Relaxed point defects in In2AlGa3As6 (Pc)

Each is one defect in a periodic cell, named by the atoms that it adds and removes. Nearby atoms may have rearranged, and its site needn't be the most stable one. Unless it was free, the lattice is the bulk crystal's, which may come from another functional.

One interstitial As atom (Al6As37Ga18In12, charge +1), relaxed in r2SCAN+rVV10:
73
Lattice="9.4209 0 -6.671 0 -12.2982 0 -2.4159 0 -13.3632" pbc="T T T"
As 6.806 -7.164 -17.597
As 7.042 -3.198 -17.579
As 7.003 -11.173 -17.452
As 3.494 -4.988 -17.447
Al 5.802 -9.199 -16.68
Ga 5.8 -5.115 -16.692
In 5.794 -1.068 -16.694
As 2.247 -11.327 -14.27
As 2.436 -2.854 -14.267
As 5.955 -9.111 -14.23
As 2.493 -7.287 -14.237
As 5.773 -5.118 -14.248
As -1.193 -1.148 -14.115
As 5.91 -1.132 -14.096
Ga 1.073 -9.375 -13.468
In 1.082 -4.91 -13.509
Ga -2.36 -7.173 -13.371
Ga 4.77 -7.163 -13.357
Ga 1.107 -0.998 -13.366
In 4.703 -11.234 -13.343
In 8.213 -5.043 -13.325
Al 4.715 -3.11 -13.339
As 1.323 -7.21 -12.014
As 8.265 -9.365 -10.869
As 4.551 -7.163 -10.906
As 4.76 -3.189 -10.887
As 1.032 -1.025 -10.916
As 8.121 -1.016 -10.898
As 1.224 -9.459 -10.786
As 4.726 -11.173 -10.748
As 1.202 -4.968 -10.711
As 8.243 -5.005 -10.734
Ga -0.141 -11.377 -10.005
Ga 7.041 -11.304 -10.019
Al 3.539 -9.199 -9.976
In 7.016 -7.212 -10.026
Ga 3.538 -5.107 -9.995
Ga -0.108 -2.983 -10.013
Ga 7.049 -3.018 -9.996
In 3.5 -1.065 -10.019
In -0.285 -7.226 -9.811
As -0.115 -11.301 -7.561
As 6.943 -11.295 -7.573
As 3.432 -5.136 -7.55
As 0.054 -2.939 -7.556
As 3.615 -9.094 -7.526
As 7.114 -2.93 -7.543
As 7.138 -7.289 -7.416
As 3.555 -1.143 -7.422
As 0.009 -7.287 -7.283
In 9.395 -11.27 -6.693
In 2.358 -11.238 -6.694
Ga 5.918 -9.264 -6.669
Ga 2.372 -7.166 -6.69
In 5.909 -5.096 -6.692
Al 2.354 -3.121 -6.681
Al 9.404 -3.104 -6.676
Ga -1.2 -1.02 -6.679
Ga 5.864 -1.009 -6.694
Ga -1.199 -9.316 -6.642
As 5.939 -9.374 -4.208
As 2.187 -7.16 -4.243
As 2.396 -3.198 -4.222
As 5.765 -1.007 -4.247
As 2.371 -11.165 -4.091
In 4.667 -7.204 -3.495
Ga 4.681 -11.299 -3.368
Al 1.144 -9.199 -3.366
Ga 1.144 -5.117 -3.37
Ga 4.689 -3.009 -3.366
In 1.158 -1.062 -3.355
As 1.205 -9.134 -0.912
As 1.035 -5.115 -0.923

One interstitial As atom (Al6As37Ga18In12, charge +3), loosely relaxed in r2SCAN+rVV10:
73
Lattice="9.4209 0 -6.671 0 -12.2982 0 -2.4159 0 -13.3632" pbc="T T T"
As 3.566 -9.35 -17.58
As 6.89 -7.167 -17.577
As 7.097 -3.222 -17.596
As 7.063 -11.156 -17.418
As 3.501 -4.999 -17.421
In 5.848 -1.087 -16.779
Al 5.834 -9.188 -16.687
Ga 5.828 -5.122 -16.738
As 5.806 -5.09 -14.287
As 2.222 -11.265 -14.201
As 5.883 -9.147 -14.198
As 2.381 -2.93 -14.23
As 6.029 -1.363 -14.182
As 2.322 -7.269 -14.116
As -1.184 -1.134 -14.088
Ga 0.827 -9.235 -13.474
In 4.879 -11.544 -13.443
Ga 4.753 -7.046 -13.407
Al -2.399 -3.127 -13.37
In 1.078 -5.031 -13.335
Al 4.65 -3.174 -13.317
Ga 1.109 -1.045 -13.301
As 3.346 -9.314 -12.564
As 8.285 -9.355 -10.89
As 1.196 -9.345 -10.882
As 4.559 -7.164 -10.897
As 4.762 -3.219 -10.874
As 1.036 -1.049 -10.874
As 8.114 -1.022 -10.894
As 4.696 -11.166 -10.762
As 1.179 -4.983 -10.753
As 8.265 -5.012 -10.754
Ga -0.047 -11.359 -10.018
Ga 7.073 -11.284 -10.031
In 7.07 -7.212 -10.021
In -0.07 -7.131 -10.032
Ga 3.474 -5.106 -9.991
Ga -0.065 -3.04 -9.985
Ga 7.052 -3.041 -9.988
In 3.485 -1.107 -9.991
Al 3.519 -9.172 -9.818
As -0.124 -11.293 -7.562
As 6.903 -11.302 -7.584
As 3.405 -5.158 -7.552
As 0.083 -2.972 -7.543
As 7.129 -2.943 -7.529
As 3.578 -9.111 -7.418
As 0.013 -7.32 -7.439
As 7.052 -7.268 -7.424
As 3.558 -1.147 -7.4
In 9.35 -11.3 -6.658
Ga -1.192 -9.289 -6.654
Ga 5.914 -9.273 -6.668
Ga 2.323 -7.157 -6.655
Ga 9.351 -7.12 -6.666
In -1.161 -5.101 -6.677
In 5.861 -5.071 -6.667
Al 2.363 -3.138 -6.665
Ga -1.123 -1.053 -6.664
Ga 5.863 -1.025 -6.669
In 2.331 -11.277 -6.627
As 2.22 -7.151 -4.212
As 2.405 -3.203 -4.203
As 5.78 -1.005 -4.203
As 2.388 -11.173 -4.024
Ga 4.73 -11.253 -3.372
Al 1.162 -9.184 -3.386
In 4.708 -7.224 -3.417
Ga 1.163 -5.128 -3.338
Ga 4.693 -3.02 -3.324
In 1.159 -1.073 -3.324
As 1.015 -9.105 -0.93
As 1.058 -5.148 -0.897

One interstitial As atom (Al6As37Ga18In12, charge -1), loosely relaxed in r2SCAN+rVV10:
73
Lattice="9.4209 0 -6.671 0 -12.2982 0 -2.4159 0 -13.3632" pbc="T T T"
As 3.553 -9.371 -17.573
As 6.802 -7.143 -17.648
As 7.079 -3.216 -17.584
As 7.064 -11.15 -17.466
As 3.479 -5.003 -17.494
Al 5.838 -9.195 -16.693
Ga 5.777 -5.11 -16.737
In 5.855 -1.061 -16.705
As 2.211 -11.334 -14.452
As 5.7 -5.157 -14.279
As 2.355 -2.93 -14.259
As 5.899 -9.123 -14.245
As 2.336 -7.23 -14.205
As -1.184 -1.155 -14.122
As 5.871 -1.165 -14.096
Ga 1.088 -9.224 -13.668
In 4.618 -11.255 -13.367
Ga 4.64 -7.197 -13.4
In 1.1 -5.069 -13.425
Al 4.648 -3.141 -13.382
Ga 1.133 -0.982 -13.373
In 8.124 -5.056 -13.278
Ga 8.173 -1.093 -13.288
As 1.728 -10.255 -11.671
As 4.508 -7.206 -10.95
As 8.27 -9.421 -10.921
As 4.729 -3.232 -10.914
As 1.001 -1.055 -10.893
As 8.127 -1.111 -10.856
As 1.177 -4.987 -10.824
As 4.79 -11.197 -10.748
As 8.209 -5.067 -10.697
Al 3.431 -9.234 -10.079
In 6.979 -7.304 -10.055
Ga 3.488 -5.166 -10.054
In 3.495 -1.073 -10.055
Ga 7.078 -11.372 -10.012
Ga -0.062 -11.297 -10.018
In -0.252 -6.947 -9.973
Ga -0.041 -3.058 -10.016
Ga 7.012 -3.087 -9.978
As 1.005 -9.086 -9.572
As 6.976 -11.317 -7.559
As 3.665 -9.139 -7.568
As 3.37 -5.171 -7.607
As -0.209 -11.41 -7.529
As 0.004 -2.993 -7.547
As 7.104 -2.975 -7.545
As 7.071 -7.315 -7.449
As 3.537 -1.163 -7.445
As -0.077 -7.224 -7.323
In 2.298 -11.242 -6.751
Ga 2.313 -7.233 -6.753
Ga -1.214 -9.315 -6.711
Ga 9.387 -7.153 -6.741
In 5.84 -5.118 -6.729
Al 2.319 -3.145 -6.71
Al 9.414 -3.123 -6.684
Ga 5.862 -1.043 -6.729
Ga 5.908 -9.306 -6.641
As 2.226 -7.185 -4.288
As 5.814 -1.065 -4.293
As 2.399 -3.231 -4.247
As 2.376 -11.184 -4.141
Ga 4.724 -11.351 -3.494
Al 1.143 -9.202 -3.418
In 4.695 -7.212 -3.425
Ga 1.146 -5.165 -3.386
Ga 4.691 -3.036 -3.36
In 1.183 -1.086 -3.367
As 1.171 -9.087 -0.975
As 1.054 -5.134 -0.929
In 0.023 -11.255 -0.03

One interstitial As atom (Al6As37Ga18In12, charge -3), loosely relaxed in r2SCAN+rVV10:
73
Lattice="9.4209 0 -6.671 0 -12.2982 0 -2.4159 0 -13.3632" pbc="T T T"
Ga 6.959 -7.182 -19.967
Al 6.973 -3.083 -19.986
In 6.911 -11.206 -19.894
As 6.839 -7.159 -17.514
As 7.042 -3.129 -17.517
As 3.501 -4.951 -17.449
As 6.864 -10.999 -17.276
Ga 5.827 -5.096 -16.673
In 5.779 -0.996 -16.662
Al 5.487 -8.95 -16.402
As 3.474 -8.306 -14.942
As 2.23 -11.294 -14.265
As -1.23 -9.132 -14.169
As 5.756 -5.081 -14.216
As 2.362 -2.912 -14.228
As 6.302 -9.094 -14.039
As -1.24 -1.09 -14.035
As 5.846 -1.087 -14.042
In 4.728 -11.075 -13.354
In 1.022 -4.967 -13.367
Ga 1.107 -0.981 -13.358
Ga 1.068 -9.378 -13.302
Ga 4.816 -7.183 -13.344
Al 4.665 -3.088 -13.324
Ga 8.156 -1.055 -13.266
As 1.721 -7.237 -12.58
As 4.479 -7.141 -10.906
As 4.705 -3.17 -10.86
As 0.942 -0.976 -10.886
As 8.103 -1.037 -10.852
As 1.134 -9.698 -10.777
As 8.339 -9.332 -10.8
As 8.231 -5.025 -10.8
As 4.717 -11.129 -10.734
As 1.08 -4.804 -10.662
In 0.047 -7.274 -10.43
Ga 7.058 -11.293 -10.056
Al 3.382 -9.196 -10.051
In 6.963 -7.201 -10.039
Ga 3.393 -5.079 -10.013
Ga 7.018 -3.053 -10.006
In 3.43 -1.009 -10.034
Ga -0.245 -11.387 -9.87
Ga -0.085 -2.915 -9.9
As 6.946 -11.339 -7.632
As 3.5 -9.068 -7.608
As 0.078 -7.327 -7.622
As 3.398 -5.105 -7.537
As 7.115 -2.958 -7.543
As 0.001 -2.936 -7.46
As -0.083 -11.411 -7.447
As 7.078 -7.299 -7.444
As 3.554 -1.157 -7.42
Ga 5.809 -9.326 -6.878
In -1.171 -5.183 -6.75
In 2.39 -11.247 -6.668
Ga 2.293 -7.126 -6.681
In 5.871 -5.104 -6.68
Ga 5.863 -1.033 -6.698
Ga -0.909 -9.309 -6.564
Al 2.313 -3.101 -6.632
As 5.897 -9.369 -4.513
As 2.174 -7.13 -4.204
As 2.377 -3.175 -4.161
As 5.743 -0.981 -4.238
As 2.372 -11.137 -4.054
In 4.683 -7.183 -3.484
Ga 4.719 -11.195 -3.396
Ga 1.096 -5.103 -3.306
Ga 4.696 -2.989 -3.33
In 1.143 -1.02 -3.283
Al 1.169 -9.172 -3.24
As 0.965 -5.105 -0.86

One interstitial As atom (Al6As37Ga18In12, charge +2, atomic moments summing to 0.5 μB), relaxed in r2SCAN+rVV10:
73
Lattice="9.4209 0 -6.671 0 -12.2982 0 -2.4159 0 -13.3632" pbc="T T T"
As 6.819 -7.163 -17.613
As 7.035 -3.197 -17.581
As 6.992 -11.174 -17.453
As 3.506 -4.974 -17.452
Al 5.809 -9.193 -16.68
Ga 5.813 -5.122 -16.69
In 5.784 -1.071 -16.689
As 2.244 -11.337 -14.276
As 2.429 -7.302 -14.26
As 2.414 -2.872 -14.262
As 5.941 -9.118 -14.23
As 5.752 -5.119 -14.25
As -1.205 -1.142 -14.113
As 5.898 -1.139 -14.096
Ga 1.089 -9.384 -13.458
In 1.067 -4.938 -13.511
Ga 4.756 -7.169 -13.375
Ga 1.094 -1.003 -13.375
In 4.694 -11.244 -13.348
Ga 8.215 -9.309 -13.318
In 8.199 -5.063 -13.336
Al 4.693 -3.111 -13.343
Ga 8.203 -1.027 -13.344
As 1.757 -7.185 -11.848
As 8.284 -9.375 -10.87
As 4.593 -7.165 -10.896
As 4.752 -3.185 -10.892
As 1.045 -1.012 -10.922
As 8.112 -1.014 -10.894
As 4.721 -11.175 -10.754
As 1.188 -9.464 -10.834
As 8.253 -4.996 -10.745
As 1.175 -4.949 -10.727
Ga -0.177 -11.416 -9.976
Ga 7.036 -11.299 -10.017
Al 3.541 -9.212 -9.972
In 7.081 -7.213 -10.02
Ga 3.552 -5.098 -9.979
Ga 7.043 -3.02 -10
Ga -0.145 -2.921 -9.991
In 3.506 -1.063 -10.004
In -0.264 -7.218 -9.861
As 6.943 -11.294 -7.572
As -0.124 -11.304 -7.547
As 3.592 -9.098 -7.526
As 3.411 -5.137 -7.545
As 0.04 -2.946 -7.549
As 7.114 -2.93 -7.549
As 7.103 -7.287 -7.417
As 3.552 -1.143 -7.414
As -0.005 -7.293 -7.324
In 9.399 -11.258 -6.693
In 2.35 -11.244 -6.684
Ga 5.901 -9.274 -6.677
Ga 2.347 -7.169 -6.696
In 5.894 -5.08 -6.7
Al 2.344 -3.117 -6.677
Al 9.403 -3.104 -6.677
Ga 5.866 -1.011 -6.692
As 5.944 -9.374 -4.21
As 2.176 -7.155 -4.247
As 2.395 -3.194 -4.22
As 5.765 -1.007 -4.246
As 2.372 -11.167 -4.083
In 4.671 -7.19 -3.575
Ga 4.681 -11.301 -3.37
Ga 1.15 -5.108 -3.366
Ga 4.683 -3.005 -3.362
In 1.152 -1.061 -3.352
Al 1.162 -9.199 -3.349
As 1.217 -9.11 -0.887
As 1.023 -5.13 -0.915
Ga 0.005 -7.172 -0.023

One interstitial Ga atom (Al6As36Ga19In12, charge +3), relaxed in r2SCAN+rVV10:
73
Lattice="9.4209 0 -6.671 0 -12.2982 0 -2.4159 0 -13.3632" pbc="T T T"
As 3.556 -9.327 -17.581
As 6.886 -7.15 -17.606
As 7.085 -3.203 -17.571
As 7.017 -11.155 -17.445
As 3.519 -5.005 -17.441
Al 5.842 -9.167 -16.698
Ga 5.828 -5.121 -16.686
In 5.847 -1.068 -16.701
As 2.163 -11.264 -14.268
As 5.942 -9.023 -14.243
As 5.741 -5.127 -14.242
As 2.378 -2.95 -14.248
As 2.363 -7.259 -14.124
As 5.899 -1.172 -14.1
As -1.268 -1.135 -14.115
In 4.817 -11.209 -13.473
Ga 1.057 -9.168 -13.438
In 1.099 -5.085 -13.413
In 8.208 -5.105 -13.369
Ga 1.034 -1.09 -13.448
Ga 8.21 -1.029 -13.359
Ga 4.662 -7.136 -13.345
Al 4.658 -3.125 -13.344
Ga 2.411 -11.366 -11.743
As 1.206 -9.372 -10.883
As 8.291 -9.343 -10.892
As 4.594 -7.15 -10.904
As 4.772 -3.244 -10.895
As 8.136 -1.052 -10.914
As 1.019 -1.009 -10.9
As 1.233 -5.023 -10.808
As 8.282 -5.021 -10.774
As 4.721 -11.156 -10.734
Ga 7.182 -11.321 -10.005
In 7.057 -7.199 -10.012
In -0.133 -7.068 -9.976
Ga 3.528 -5.151 -9.988
Ga -0.074 -3.165 -9.968
Ga 7.065 -3.059 -10.005
Ga -0.144 -11.295 -9.948
Al 3.544 -9.113 -9.934
In 3.563 -1.188 -9.89
As 6.923 -11.292 -7.578
As 3.406 -5.131 -7.557
As 7.121 -2.963 -7.555
As -0.131 -11.294 -7.517
As 3.585 -9.085 -7.499
As 0.045 -2.951 -7.548
As 0.042 -7.31 -7.415
As 7.089 -7.274 -7.418
As 3.546 -1.13 -7.327
In 9.391 -11.224 -6.688
Ga -1.199 -9.272 -6.67
Ga 5.898 -9.257 -6.681
Ga 2.356 -7.146 -6.665
Ga 9.4 -7.138 -6.693
In 5.866 -5.087 -6.676
Al 2.337 -3.137 -6.652
Al 9.408 -3.137 -6.67
Ga 5.897 -1.039 -6.696
In 2.34 -11.214 -6.641
As 2.233 -7.152 -4.224
As 2.415 -3.22 -4.202
As 5.813 -1.04 -4.24
As 2.383 -11.163 -4.027
Ga 4.747 -11.294 -3.491
In 4.698 -7.198 -3.367
In 1.181 -1.089 -3.354
Al 1.173 -9.164 -3.339
Ga 1.166 -5.135 -3.339
Ga 4.707 -3.035 -3.347
As 1.182 -9.079 -0.883
As 1.055 -5.131 -0.897

One interstitial Ga atom (Al6As36Ga19In12, charge +1), relaxed in r2SCAN+rVV10:
73
Lattice="9.4209 0 -6.671 0 -12.2982 0 -2.4159 0 -13.3632" pbc="T T T"
As 6.705 -7.157 -17.664
As 7.081 -3.202 -17.579
As 3.483 -4.992 -17.468
As 7.06 -11.158 -17.444
Al 5.802 -9.218 -16.693
In 2.338 -7.215 -16.696
Ga 5.788 -5.087 -16.714
In 5.842 -1.056 -16.723
As 2.202 -11.297 -14.26
As 5.746 -5.13 -14.269
As 5.931 -9.1 -14.24
As 2.377 -2.952 -14.245
As 2.372 -7.304 -14.102
As -1.187 -1.147 -14.11
As 5.903 -1.124 -14.127
In 4.67 -11.238 -13.389
Ga 1.126 -9.281 -13.384
Ga 4.698 -7.165 -13.393
In 1.135 -5.108 -13.404
Al -2.407 -3.116 -13.362
Al 4.688 -3.099 -13.408
Ga 1.13 -1.025 -13.381
As 4.814 -3.09 -10.951
As 1.181 -9.362 -10.919
As 8.307 -9.36 -10.908
As 4.633 -7.136 -10.944
As 1.043 -1.023 -10.929
As 8.146 -0.995 -10.924
As 4.746 -11.166 -10.785
As 1.163 -5.025 -10.78
As 8.293 -4.994 -10.775
In -0.319 -7.251 -10.137
In 7.094 -7.202 -10.056
Ga 3.603 -4.989 -10.113
Ga -0.048 -11.309 -10.049
Ga 7.061 -11.287 -10.036
Al 3.545 -9.206 -10.042
Ga -0.044 -3.024 -10.023
Ga 7.098 -3.007 -10.024
In 3.494 -1.027 -10.024
Ga 2.257 -7.098 -9.177
As -0.114 -11.303 -7.595
As 6.968 -11.31 -7.583
As 3.425 -5.129 -7.565
As 0.038 -2.94 -7.569
As 7.137 -2.945 -7.566
As 3.613 -9.144 -7.521
As 7.082 -7.31 -7.461
As 0.02 -7.291 -7.434
As 3.569 -1.159 -7.43
In 2.336 -11.279 -6.675
Ga -1.19 -9.303 -6.697
Ga 5.917 -9.307 -6.667
Ga 9.395 -7.176 -6.744
In -1.209 -5.075 -6.709
In 5.914 -5.095 -6.708
Al 2.326 -3.112 -6.679
Ga -1.209 -1.011 -6.707
Ga 5.882 -1.027 -6.691
Ga 2.372 -7.205 -6.497
As 5.938 -9.377 -4.214
As 2.41 -3.195 -4.221
As 5.79 -1.015 -4.236
As 2.388 -11.167 -4.08
As 2.246 -7.159 -4.097
Ga 4.699 -11.304 -3.351
Al 1.163 -9.213 -3.319
Ga 1.171 -5.096 -3.318
Ga 4.7 -3.017 -3.343
In 1.172 -1.06 -3.347
As 1.231 -9.112 -0.871
As 1.065 -5.135 -0.877
In 0.003 -11.256 -0.007

One interstitial Al atom (Al7As36Ga18In12, charge +3), relaxed in r2SCAN+rVV10:
73
Lattice="9.4209 0 -6.671 0 -12.2982 0 -2.4159 0 -13.3632" pbc="T T T"
As 6.843 -7.162 -17.604
As 7.07 -3.211 -17.583
As 3.525 -9.362 -17.544
As 7.037 -11.154 -17.448
As 3.512 -4.974 -17.427
Al 5.821 -9.191 -16.686
Ga 5.827 -5.124 -16.697
In 5.832 -1.064 -16.696
As 2.23 -11.313 -14.265
As 5.754 -5.113 -14.255
As 5.936 -9.136 -14.233
As 2.396 -2.887 -14.246
As 2.36 -7.27 -14.103
As -1.199 -1.144 -14.109
As 5.902 -1.149 -14.101
In 1.047 -4.952 -13.488
In 4.682 -11.264 -13.361
Ga 1.092 -9.349 -13.445
Ga 4.777 -7.172 -13.423
In 8.208 -5.086 -13.36
Al 4.68 -3.111 -13.352
Ga 1.099 -0.996 -13.377
Ga 8.205 -1.029 -13.353
Ga 8.215 -9.292 -13.326
Al 2.25 -7.159 -11.647
As 8.29 -9.391 -10.877
As 1.226 -9.336 -10.905
As 4.615 -7.157 -10.895
As 4.759 -3.169 -10.899
As 1.059 -1.002 -10.921
As 8.124 -1.018 -10.9
As 4.744 -11.192 -10.767
As 1.194 -5.057 -10.789
As 8.251 -4.981 -10.767
Ga -0.128 -11.377 -9.962
Ga 7.047 -11.312 -9.995
Ga 7.045 -3.012 -9.99
Ga -0.114 -2.942 -9.983
In 3.507 -1.058 -9.986
Al 3.577 -9.256 -9.944
In -0.218 -7.223 -9.899
In 7.216 -7.219 -9.95
Ga 3.568 -5.045 -9.944
As 6.952 -11.294 -7.55
As -0.121 -11.293 -7.537
As 3.59 -9.109 -7.512
As 3.408 -5.143 -7.527
As 0.049 -2.96 -7.546
As 7.117 -2.931 -7.542
As 7.079 -7.289 -7.374
As 3.562 -1.145 -7.402
As 0.023 -7.301 -7.348
In 2.349 -11.258 -6.668
In 9.416 -11.259 -6.687
Ga 2.359 -7.182 -6.673
Ga 9.416 -7.176 -6.685
In 5.886 -5.063 -6.677
Al 2.348 -3.112 -6.665
Al 9.411 -3.106 -6.679
Ga 5.874 -1.012 -6.674
Ga 5.891 -9.292 -6.649
As 2.198 -7.157 -4.219
As 2.408 -3.195 -4.212
As 5.793 -1.004 -4.229
As 2.383 -11.174 -4.074
In 4.691 -7.182 -3.498
Ga 4.692 -11.302 -3.354
Ga 1.156 -5.107 -3.364
Al 1.176 -9.205 -3.342
Ga 4.696 -2.998 -3.342
In 1.161 -1.066 -3.346
As 1.216 -9.104 -0.881
As 1.011 -5.14 -0.915

One interstitial In atom (Al6As36Ga18In13, charge +3), loosely relaxed in r2SCAN+rVV10:
73
Lattice="9.4209 0 -6.671 0 -12.2982 0 -2.4159 0 -13.3632" pbc="T T T"
As 6.881 -7.152 -17.611
As 7.078 -3.225 -17.573
As 3.516 -5.015 -17.451
As 7.018 -11.165 -17.441
Al 5.847 -9.171 -16.707
Ga 5.815 -5.135 -16.691
In 5.855 -1.085 -16.707
As 2.158 -11.272 -14.365
As 5.959 -9.013 -14.254
As 2.383 -2.972 -14.258
As 5.738 -5.132 -14.246
As 2.371 -7.267 -14.134
As 5.912 -1.191 -14.108
As -1.276 -1.146 -14.125
In 4.869 -11.213 -13.5
Ga 1.026 -1.123 -13.476
Ga 1.056 -9.169 -13.449
In 1.101 -5.1 -13.417
Ga 4.665 -7.139 -13.348
In 8.196 -5.114 -13.348
Al 4.66 -3.133 -13.343
In 2.431 -11.389 -11.762
As 8.312 -9.351 -10.899
As 1.166 -9.297 -10.855
As 4.603 -7.152 -10.908
As 4.782 -3.256 -10.894
As 0.968 -1.084 -10.882
As 8.151 -1.07 -10.92
As 1.235 -5.031 -10.811
As 8.284 -5.032 -10.762
As 4.811 -11.15 -10.7
Ga -0.143 -11.296 -9.953
Ga 7.244 -11.333 -9.985
In 7.065 -7.216 -10.019
In -0.149 -7.05 -9.962
Ga 3.531 -5.159 -9.991
Ga 7.074 -3.07 -10.001
Al 3.555 -9.108 -9.931
Ga -0.094 -3.21 -9.948
In 3.573 -1.215 -9.871
As 6.94 -11.3 -7.568
As 3.41 -5.14 -7.563
As 7.125 -2.976 -7.557
As -0.128 -11.306 -7.524
As 3.588 -9.09 -7.498
As 0.047 -2.975 -7.536
As 0.04 -7.302 -7.406
As 7.097 -7.281 -7.429
As 3.55 -1.139 -7.315
In 2.338 -11.219 -6.652
In 9.401 -11.231 -6.678
Ga -1.184 -9.277 -6.679
Ga 5.906 -9.259 -6.695
Ga 2.358 -7.15 -6.668
Ga 9.405 -7.143 -6.695
In 5.87 -5.1 -6.685
Al 2.343 -3.151 -6.653
Al 9.412 -3.151 -6.671
Ga 5.906 -1.052 -6.704
Ga -1.201 -1.045 -6.695
As 5.825 -1.059 -4.253
As 5.981 -9.328 -4.237
As 2.243 -7.159 -4.228
As 2.422 -3.235 -4.204
As 2.388 -11.174 -4.043
Ga 4.759 -11.303 -3.56
In 4.704 -7.206 -3.374
Ga 4.712 -3.048 -3.354
In 1.194 -1.103 -3.364
Al 1.189 -9.17 -3.345
Ga 1.171 -5.148 -3.343
As 1.182 -9.086 -0.888
As 1.061 -5.141 -0.903

One interstitial In atom (Al6As36Ga18In13, charge +1), relaxed in r2SCAN+rVV10:
73
Lattice="9.4209 0 -6.671 0 -12.2982 0 -2.4159 0 -13.3632" pbc="T T T"
As 6.92 -7.142 -17.615
As 7.07 -3.224 -17.575
As 3.513 -5.036 -17.464
As 7.047 -11.145 -17.438
Al 5.849 -9.149 -16.747
Ga 5.825 -5.144 -16.723
In 5.874 -1.066 -16.719
As 2.214 -11.267 -14.281
As 6.056 -8.889 -14.303
As 5.778 -5.14 -14.268
As 2.327 -3.013 -14.307
As -1.166 -9.086 -14.229
As 2.367 -7.308 -14.118
As 5.958 -1.107 -14.129
In 4.859 -10.978 -13.501
Ga 0.918 -1.052 -13.479
In 1.105 -5.139 -13.381
Al 4.711 -3.163 -13.394
Ga 1.133 -9.265 -13.349
Ga 4.663 -7.112 -13.35
In 3.466 -0.926 -12.462
As 1.206 -9.357 -10.896
As 8.3 -9.363 -10.888
As 4.577 -7.176 -10.911
As 0.976 -1.03 -10.877
As 8.104 -1.027 -10.917
As 1.194 -5.023 -10.779
As 8.266 -5.029 -10.758
As 4.745 -3.223 -10.835
As 4.713 -11.175 -10.748
Ga -0.06 -11.267 -10.029
Ga 7.048 -11.296 -10.037
Al 3.499 -9.183 -10.014
In -0.04 -7.209 -10.045
In 7.043 -7.225 -10.035
Ga 3.506 -5.165 -10.007
Ga -0.062 -3.079 -10.014
Ga 7.055 -3.054 -10.005
In 3.451 -1.113 -9.644
As -0.111 -11.273 -7.575
As 6.925 -11.286 -7.583
As 3.591 -9.08 -7.553
As 3.414 -5.134 -7.564
As 0.047 -2.953 -7.561
As 7.105 -2.963 -7.55
As 0.062 -7.264 -7.441
As 7.103 -7.303 -7.435
As 3.555 -1.127 -7.119
In 9.371 -11.182 -6.676
Ga 5.882 -9.268 -6.68
Ga -1.114 -9.238 -6.667
Ga 2.359 -7.152 -6.677
In -1.182 -5.095 -6.684
In 5.878 -5.113 -6.699
Al 9.386 -3.161 -6.665
Ga -1.159 -1.007 -6.69
In 2.318 -11.16 -6.625
Al 2.309 -3.168 -6.636
Ga 5.941 -1.021 -6.634
As 5.96 -9.354 -4.222
As 2.235 -7.17 -4.227
As 2.375 -3.231 -4.197
As 5.819 -1.029 -4.195
As 2.375 -11.158 -4.032
Ga 4.718 -11.294 -3.381
In 4.701 -7.222 -3.356
Ga 4.693 -3.063 -3.398
In 1.143 -1.072 -3.385
Al 1.17 -9.176 -3.316
Ga 1.158 -5.158 -3.329
As 1.061 -5.147 -0.891
As 1.047 -1.131 -0.781
Ga -0.004 -7.165 -0.019

One interstitial In atom (Al6As36Ga18In13, charge +2, atomic moments summing to 0.6 μB), relaxed in r2SCAN+rVV10:
73
Lattice="9.4209 0 -6.671 0 -12.2982 0 -2.4159 0 -13.3632" pbc="T T T"
As 6.921 -7.146 -17.621
As 7.076 -3.212 -17.568
As 3.514 -5.028 -17.452
As 7.053 -11.155 -17.431
Al 5.85 -9.153 -16.755
Ga 5.832 -5.146 -16.734
In 5.852 -1.065 -16.725
As 2.204 -11.283 -14.268
As 6.055 -8.89 -14.307
As 5.793 -5.174 -14.28
As 2.34 -2.996 -14.274
As -1.163 -9.09 -14.232
As 2.36 -7.31 -14.12
As 5.916 -1.112 -14.11
In 4.851 -10.957 -13.503
Ga 0.895 -1.054 -13.478
In 1.102 -5.146 -13.361
Al 4.733 -3.214 -13.41
Ga 1.126 -9.262 -13.335
Ga 4.65 -7.123 -13.341
In 3.465 -0.917 -12.473
As 8.292 -9.361 -10.883
As 1.204 -9.349 -10.89
As 4.581 -7.169 -10.904
As 4.74 -3.21 -10.867
As 0.993 -1.026 -10.893
As 8.118 -1.022 -10.909
As 4.71 -11.181 -10.767
As 1.184 -5.031 -10.77
As 8.261 -5.023 -10.758
Ga -0.051 -11.256 -10.028
Ga 7.057 -11.303 -10.035
Al 3.49 -9.178 -10.016
In -0.052 -7.213 -10.032
In 7.046 -7.219 -10.023
Ga 3.489 -5.161 -10.011
Ga -0.053 -3.084 -10.012
Ga 7.065 -3.04 -10.011
In 3.457 -1.11 -9.65
As -0.122 -11.285 -7.575
As 6.927 -11.282 -7.584
As 3.592 -9.085 -7.558
As 3.414 -5.129 -7.568
As 7.105 -2.969 -7.555
As 0.037 -2.942 -7.559
As 0.06 -7.274 -7.434
As 7.106 -7.298 -7.426
As 3.554 -1.126 -7.133
In 9.374 -11.177 -6.671
Ga 5.881 -9.266 -6.68
Ga -1.116 -9.248 -6.659
Ga 2.362 -7.154 -6.686
In -1.173 -5.099 -6.681
In 5.874 -5.112 -6.69
Al 9.388 -3.164 -6.663
Ga -1.177 -1.008 -6.672
Ga 5.947 -1.023 -6.655
In 2.312 -11.159 -6.626
Al 2.309 -3.168 -6.632
As 5.96 -9.35 -4.22
As 2.232 -7.167 -4.235
As 2.393 -3.232 -4.186
As 5.812 -1.023 -4.212
As 2.389 -11.152 -4.029
Ga 4.732 -11.294 -3.386
In 4.695 -7.218 -3.359
Ga 4.712 -3.046 -3.391
In 1.163 -1.07 -3.392
Al 1.169 -9.175 -3.32
Ga 1.157 -5.156 -3.332
As 1.066 -5.144 -0.894
As 1.041 -1.13 -0.789
Ga 0.004 -7.165 -0.022
